Relaxed point defects in HfTa5C6 (C2/m)

Each is one defect in a periodic cell, named by the atoms that it adds and removes. Nearby atoms may have rearranged, and its site needn't be the most stable one. Unless it was free, the lattice is the bulk crystal's, which may come from another functional.

Pd in place of one Hf atom (C36Hf5PdTa30), relaxed in r2SCAN:
72
Lattice="3.6699 0 -10.3605 10.0776 -4.76 -5.1735 -20.1552 0 10.347" pbc="T T T"
C 11.841 -4.759 -14.206
Ta 10.031 -4.759 -12.917
C 8.257 -4.758 -11.652
Hf 6.419 -4.758 -10.356
C 4.567 -4.758 -9.063
C 10.058 -4.758 -9.066
C 1.862 -3.153 -9.054
C 7.337 -3.155 -9.051
C 4.636 -1.697 -9.006
Ta 2.78 -4.758 -7.751
Ta 0.027 -3.169 -7.78
Ta 2.766 -1.57 -7.807
Ta 8.298 -4.758 -7.725
Ta 5.549 -3.213 -7.731
C 0.941 -4.758 -6.491
C 6.443 -4.758 -6.473
C -1.843 -3.151 -6.506
C 3.664 -3.151 -6.493
C 0.922 -1.598 -6.5
Hf -0.92 -4.758 -5.211
Hf 4.584 -4.758 -5.154
Ta -3.714 -3.215 -5.196
Ta 1.829 -3.17 -5.171
Ta 7.383 -3.216 -5.19
Ta -0.925 -1.601 -5.173
Ta 4.602 -1.605 -5.188
Pd -6.29 -4.745 -4.78
C -2.782 -4.759 -3.916
C 2.733 -4.758 -3.878
C 0.002 -3.158 -3.875
C 5.511 -3.151 -3.856
C -8.216 -1.604 -3.88
C -2.74 -1.602 -3.877
C 2.761 -1.598 -3.873
C -5.438 -3.056 -3.828
Ta -4.586 -4.758 -2.608
Ta 0.901 -4.758 -2.621
Ta -7.312 -3.186 -2.632
Ta -1.859 -3.216 -2.637
Ta 3.644 -3.168 -2.59
Ta -10.051 -1.588 -2.605
Ta -4.529 -1.541 -2.557
Ta 0.889 -1.549 -2.56
C -0.938 -1.63 -1.362
C -6.385 -4.758 -1.315
C -0.892 -4.758 -1.303
C -9.156 -3.158 -1.326
C -3.659 -3.165 -1.322
C 1.812 -3.154 -1.318
C -11.921 -1.606 -1.332
C -6.414 -1.605 -1.319
Hf -8.237 -4.758 -0.012
Hf -2.737 -4.759 0.003
Ta -11.003 -3.156 0.001
Ta -5.475 -3.151 -0.013
Ta -0.001 -3.137 -0.017
Ta -8.249 -1.586 0.004
Ta -13.792 -1.543 -0.024
Ta -2.694 -1.542 -0.017
C -4.582 -4.758 1.281
C -7.317 -3.158 1.301
C -10.076 -1.599 1.298
C -4.567 -1.605 1.318
Ta -6.361 -4.758 2.536
Ta -11.937 -1.541 2.536
Ta -9.189 -3.209 2.613
Ta -6.434 -1.589 2.584
C -8.212 -4.759 3.815
C -11.016 -3.129 3.812
C -13.737 -1.591 3.851
C -8.266 -1.603 3.855
Ta -10.079 -1.621 5.156

Pd in place of one Ta atom (C36Hf6PdTa29), relaxed in r2SCAN:
72
Lattice="3.6699 0 -10.3605 10.0776 -4.76 -5.1735 -20.1552 0 10.347" pbc="T T T"
Ta 10.101 -4.715 -12.956
C 8.272 -4.759 -11.645
Ta 9.102 -3.17 -10.288
C 4.565 -4.753 -9.056
C 10.067 -4.755 -9.055
C 1.848 -3.151 -9.052
C 1.789 -0.04 -9.079
C 7.328 -3.157 -9.029
C 4.588 -1.597 -9.039
Ta 2.756 -4.756 -7.769
Ta -0.006 -3.175 -7.77
Ta 5.518 -3.175 -7.768
Ta 2.756 -1.584 -7.769
C 0.947 -4.753 -6.483
C 6.435 -4.758 -6.47
C -1.816 -3.157 -6.509
C 3.664 -3.151 -6.487
C 0.923 -1.597 -6.5
Ta -3.59 -3.17 -5.25
Hf -6.412 -4.737 -5.152
Ta -6.402 -1.592 -5.158
Ta -0.894 -1.568 -5.187
Hf -3.668 -0.008 -5.18
Hf 4.607 -4.73 -5.148
Ta 1.849 -3.17 -5.144
Ta 4.621 -1.635 -5.127
C -2.76 -4.759 -3.893
C 0.016 -3.156 -3.871
C 5.516 -3.158 -3.853
C -5.4 -3.135 -3.923
C -8.233 -1.573 -3.883
C -2.728 -1.601 -3.877
C 2.762 -1.594 -3.869
Ta -4.589 -4.715 -2.582
Pd -7.321 -3.221 -2.597
Ta -1.815 -3.182 -2.618
Ta 3.657 -3.182 -2.559
Ta -10.051 -1.6 -2.597
Ta -4.593 -1.599 -2.595
Ta 0.921 -1.564 -2.589
Ta -1.833 -0.021 -2.573
C -3.674 -3.158 -1.325
C 1.825 -3.156 -1.306
C -9.243 -3.135 -1.268
C -11.915 -1.601 -1.314
C -6.41 -1.572 -1.309
C -0.92 -1.595 -1.309
Ta -2.779 -1.635 -0.051
Hf -8.231 -4.737 -0.039
Hf -2.766 -4.729 -0.03
Ta -5.513 -3.169 -0.021
Ta -0.006 -3.17 -0.034
Ta -13.749 -1.568 -0.005
Ta -8.242 -1.592 -0.033
Hf -10.975 -0.008 -0.011
C -4.593 -4.758 1.292
C -7.321 -3.155 1.3
C -10.066 -1.606 1.309
C -4.563 -1.599 1.308
C -7.34 -0.001 1.292
Ta -9.156 -3.186 2.585
Ta -11.91 -1.567 2.604
Ta -6.403 -1.567 2.566
Ta -9.156 -0.019 2.585
C -8.225 -4.755 3.877
C -10.992 -3.155 3.869
C -13.75 -1.599 3.861
C -8.248 -1.606 3.86
C -16.433 -0.04 3.888
C -10.973 -0.001 3.877
Ta -12.801 -3.168 5.19
Ta -16.48 -0.02 7.742

Pd in place of one C atom (C35Hf6PdTa30), relaxed in r2SCAN:
72
Lattice="3.6699 0 -10.3605 10.0776 -4.76 -5.1735 -20.1552 0 10.347" pbc="T T T"
C 8.274 -4.757 -11.653
Hf 6.426 -4.746 -10.379
Ta 9.166 -3.175 -10.363
C 4.578 -4.755 -9.065
C 1.828 -3.12 -9.088
C 4.606 -1.596 -9.054
C 1.798 -0.042 -9.108
C 7.34 -3.148 -9.044
Ta 2.671 -4.562 -7.88
Ta 8.256 -4.741 -7.774
Ta 5.479 -3.193 -7.769
Ta 2.798 -1.574 -7.772
Ta -0.004 -3.168 -7.739
Ta -0.008 -0.02 -7.74
C 0.942 -4.756 -6.463
C 6.442 -4.754 -6.489
C -1.83 -3.153 -6.492
C 3.663 -3.15 -6.49
C 0.917 -1.602 -6.484
Hf -0.919 -4.746 -5.182
Ta -3.653 -3.175 -5.209
Ta 1.854 -3.181 -5.192
Ta -0.926 -1.58 -5.153
Ta 4.557 -1.59 -5.172
Hf 4.66 -4.634 -5.076
Ta -6.417 -1.586 -5.127
C 2.732 -4.75 -3.864
C -5.474 -3.159 -3.881
C 0.022 -3.148 -3.863
C -8.229 -1.599 -3.878
C -2.68 -1.594 -3.911
C 2.753 -1.599 -3.858
C -0.002 0 -3.88
C 5.522 -3.133 -3.836
Ta -7.437 -3.36 -2.736
Ta -4.369 -1.567 -2.732
Ta -4.594 -4.736 -2.591
Ta 0.914 -4.748 -2.571
Ta -1.831 -3.185 -2.595
Ta 3.646 -3.182 -2.564
Ta -10.034 -1.571 -2.608
Ta 0.942 -1.574 -2.612
C -6.389 -4.751 -1.3
C -0.893 -4.758 -1.299
C -9.167 -3.161 -1.311
C -3.662 -3.161 -1.322
C 1.826 -3.144 -1.309
C -11.918 -1.604 -1.312
Pd -6.438 -1.634 -1.335
C -0.913 -1.602 -1.332
Hf -8.221 -4.739 -0.012
Ta 0.017 -3.175 -0.034
Ta -13.745 -1.583 0.028
Ta -2.763 -1.593 0.022
Hf 0.016 -0.006 -0.029
Ta -5.386 -3.329 0.144
Ta -8.415 -1.573 0.181
C -7.315 -3.158 1.326
C -10.122 -1.593 1.34
C -4.573 -1.601 1.32
C -12.843 0 1.289
Ta -9.168 -3.186 2.603
Ta -11.877 -1.577 2.568
Ta -6.393 -1.577 2.56
C -13.75 -1.603 3.844
C -10.998 -3.153 3.861
C -8.253 -1.601 3.863
Ta -12.812 -3.165 5.115
Hf -12.812 -0.017 5.141
C -14.645 -0.043 6.509
Ta -16.501 0 7.783
C -18.297 -0.008 9.052
